Relaxed structures: Hg0.375Cd0.625S0.3125Te0.6875/Hg0.375Cd0.625Se0.5625Te0.4375 on CdTe(001)

Each layer is strained to the substrate's lattice, and an alloy is one quasirandom cell.

Bulk Hg0.375Cd0.625S0.3125Te0.6875, strained in its (001) plane (10 Cd, 6 Hg, 5 S and 11 Te atoms), relaxed in r2SCAN+rVV10:
32
Lattice="9.232 0 0 0 9.232 0 0 0 11.9996" pbc="T T T"
Hg 9.193 -0.001 0.593
Cd 4.632 0.204 0.554
Cd 4.596 4.43 0.629
Cd 0.011 4.616 0.679
Te 2.303 0.047 2.2
Te 6.916 0.053 2.257
Te 2.301 4.557 2.262
Te 6.926 4.558 2.265
Cd 2.299 6.928 3.753
Cd 6.906 6.921 3.814
Hg 2.076 2.276 3.917
Hg 7.132 2.296 3.994
Te 4.58 2.376 5.308
Te 4.575 6.867 5.392
Te 0.018 6.965 5.423
S 0.027 2.291 5.481
Hg 4.477 0.047 6.791
Hg 0.111 4.519 6.787
Hg 0.124 0.14 7.063
Cd 4.605 4.579 7.051
S 6.923 4.545 8.182
Te 6.871 0.036 8.329
S 2.358 0.05 8.328
S 2.338 4.565 8.276
Cd 2.356 6.902 9.449
Cd 6.895 6.69 9.542
Cd 2.47 2.333 9.606
Cd 6.756 2.512 9.709
Te 0.022 2.346 11.043
Te 0.03 6.887 11.04
S 4.59 2.351 11.107
Te 4.6 6.899 11.169

A superlattice of the two layers (30 Cd, 18 Hg, 6 S, 14 Se and 28 Te atoms), relaxed in r2SCAN:
96
Lattice="9.232 0 0 0 9.232 0 0 0 35.8593" pbc="T T T"
Hg 9.19 0.022 0.64
Cd 9.21 4.502 0.575
Cd 4.627 0.18 0.688
Cd 4.63 4.444 0.731
Te 2.272 0.065 2.247
Te 2.247 4.554 2.213
Te 6.938 0.076 2.319
Te 6.979 4.552 2.29
Cd 2.248 6.904 3.732
Cd 6.947 6.919 3.822
Hg 2.075 2.33 3.93
Hg 7.123 2.323 4.052
Te 4.568 2.379 5.317
Te 4.566 6.851 5.324
S 0.033 2.301 5.496
Te 0.023 6.966 5.45
Hg 4.487 0.011 6.747
Hg 0.119 4.52 6.796
Cd 4.61 4.601 7.035
Hg 0.131 0.152 7.071
S 6.923 4.557 8.158
Te 6.868 0.039 8.3
S 2.373 0.055 8.296
S 2.348 4.579 8.254
Cd 2.357 6.914 9.419
Cd 6.906 6.698 9.522
Cd 2.472 2.339 9.565
Cd 6.773 2.517 9.678
Te 0.035 2.355 11.005
S 4.594 2.362 11.047
Te 0.04 6.89 11.008
Te 4.602 6.91 11.119
Cd 4.63 0.217 12.483
Hg 9.218 0.005 12.554
Cd 4.586 4.44 12.561
Cd 0.048 4.62 12.65
Te 2.325 0.053 14.141
Te 6.912 0.061 14.16
Te 2.333 4.579 14.233
Te 6.92 4.578 14.169
Cd 6.9 6.939 15.712
Cd 2.361 6.959 15.724
Hg 2.143 2.28 15.866
Hg 7.099 2.316 15.87
S 0.01 2.307 17.33
Te 4.615 2.31 17.282
Te 0.015 6.894 17.288
Te 4.628 6.923 17.371
Hg 0.009 0.089 18.746
Cd 0.014 4.44 18.766
Cd 4.535 0.045 18.903
Cd 4.616 4.569 18.921
Se 6.968 4.531 20.225
Se 2.274 4.57 20.216
Se 2.26 0.057 20.259
Te 6.941 0.067 20.36
Cd 6.964 6.775 21.627
Hg 2.281 6.921 21.585
Hg 2.348 2.327 21.705
Cd 6.915 2.449 21.892
Se 4.592 2.341 23.226
Se 0.041 2.359 23.158
Te 0.022 6.899 23.231
Te 4.605 6.875 23.172
Hg 9.229 0.133 24.629
Hg 4.609 0.045 24.686
Hg 0.05 4.511 24.742
Cd 4.487 4.523 24.756
Se 2.285 4.569 26.248
Te 2.282 0.039 26.27
Te 6.943 0.048 26.276
Te 6.906 4.57 26.259
Cd 2.203 6.809 27.677
Cd 2.281 2.416 27.799
Cd 7.029 6.917 27.807
Cd 6.947 2.319 27.941
Se 4.57 2.356 29.198
Se 0.042 6.876 29.247
Te 4.572 6.885 29.219
Se 0.043 2.351 29.257
Cd 4.461 0.112 30.591
Hg 0.09 9.23 30.63
Cd 4.595 4.51 30.746
Cd 0.018 4.609 30.689
Te 6.889 0.048 32.04
Se 2.308 0.024 32.128
Se 6.931 4.549 32.062
Se 2.298 4.588 32.108
Cd 6.865 6.828 33.412
Hg 2.26 2.32 33.544
Hg 2.393 6.912 33.52
Cd 6.928 2.385 33.624
Se 4.61 2.328 34.985
Se 9.214 2.284 34.995
Te 9.212 6.898 34.958
Te 4.657 6.914 35.148
